Relaxed structures: Ba0.5Pb0.5SnO3/KTaO3 on BaTiO3(001)

Each layer is strained to the substrate's lattice, and an alloy is one ordered cell. In a superlattice, the layers' middles were held while the interfaces relaxed.

A superlattice of the two layers (Ba5K13O72Pb6Sn11Ta13), relaxed in r2SCAN:
120
Lattice="5.649 0 0 0 5.649 0 0 -0.0793 49.132" pbc="T T T"
Sn 5.645 5.635 0.016
O 1.425 1.447 0.079
O 4.202 1.426 0.082
O 1.459 4.224 0.114
O 4.22 4.193 0.104
O 5.633 0.14 2.127
Pb 5.535 2.69 2.138
O 2.887 2.783 2.099
Ba 2.804 5.624 2.089
O 4.476 1.647 4.214
Sn 2.806 2.814 4.211
O 1.181 3.999 4.2
O 4.017 4.44 4.191
Sn 5.643 5.635 4.222
O 1.629 1.181 4.251
Ba 2.809 -0.007 6.328
O 2.972 2.828 6.327
Pb 5.543 2.896 6.332
O 5.602 5.514 6.329
O 1.179 1.618 8.393
Sn 2.825 2.796 8.438
O 1.631 4.425 8.407
Sn 0 5.62 8.438
O 4.018 1.166 8.47
O 4.47 3.973 8.484
Pb 0.1 2.788 10.548
O 2.665 2.788 10.548
O 0.053 5.613 10.548
Ba 2.839 5.613 10.548
O 4.47 1.604 12.612
O 4.018 4.411 12.626
O 1.631 1.152 12.689
Sn 2.825 2.781 12.658
O 1.179 3.959 12.703
Sn 0 5.606 12.658
O 2.984 2.774 14.767
Pb 5.549 2.774 14.767
Ba 2.81 5.599 14.767
O 5.596 5.599 14.767
O 1.183 1.584 16.843
O 4.011 1.127 16.926
Sn 2.826 2.765 16.884
O 4.479 3.935 16.898
O 1.634 4.397 16.855
Sn 0 5.595 16.88
O 2.688 2.787 18.995
Pb 0.087 2.855 18.98
O 0.039 5.46 18.995
Ba 2.836 5.594 19.019
O 1.592 1.151 21.116
O 4.471 1.581 21.072
Sn 2.817 2.751 21.11
O 1.152 3.91 21.141
O 4.049 4.343 21.104
Sn 5.644 5.58 21.11
Pb 5.606 2.738 23.004
O 2.86 2.741 23.214
K 2.81 5.568 23.177
O 5.63 5.592 23.214
O 1.406 1.346 25.19
O 4.238 1.337 25.206
Ta 2.802 2.743 25.187
O 1.416 4.163 25.182
O 4.25 4.151 25.196
Ta 5.626 5.568 25.186
K 5.642 2.746 27.193
O 2.82 2.751 27.187
O 0.004 5.57 27.187
K 2.818 5.571 27.193
O 1.411 1.334 29.184
O 4.235 1.334 29.181
Ta 2.822 2.747 29.184
O 1.41 4.159 29.186
O 4.235 4.159 29.183
Ta 5.647 5.571 29.184
O 2.824 2.746 31.18
K 5.648 2.746 31.181
K 2.824 5.57 31.181
O 5.648 5.571 31.18
O 1.412 1.333 33.177
O 4.237 1.333 33.177
Ta 2.825 2.745 33.177
O 1.412 4.157 33.177
O 4.237 4.157 33.177
Ta 0 5.57 33.177
K 0 2.745 35.172
O 2.824 2.745 35.172
O 0 5.57 35.172
K 2.825 5.57 35.172
O 1.412 1.333 37.166
O 4.237 1.333 37.166
Ta 2.825 2.745 37.166
O 1.412 4.157 37.166
O 4.237 4.157 37.166
Ta 0 5.57 37.166
K 0 2.745 39.16
O 2.825 2.745 39.16
O 0 5.57 39.16
K 2.824 5.57 39.16
Ta 2.824 2.743 41.145
O 1.413 1.333 41.154
O 4.235 1.333 41.154
O 1.413 4.155 41.155
O 4.235 4.155 41.155
Ta 0 5.568 41.166
K 5.648 2.741 43.149
K 2.824 5.567 43.148
O 5.648 5.569 43.146
O 2.824 2.741 43.15
O 1.415 1.335 45.144
O 4.231 1.335 45.146
Ta 2.824 2.739 45.119
O 1.415 4.15 45.138
O 4.23 4.151 45.139
Ta 0 5.562 45.167
O 0 5.556 47.103
K 2.825 5.566 47.138
O 2.82 2.749 47.164
K 5.643 2.737 47.153
Ta 2.811 2.739 49.114
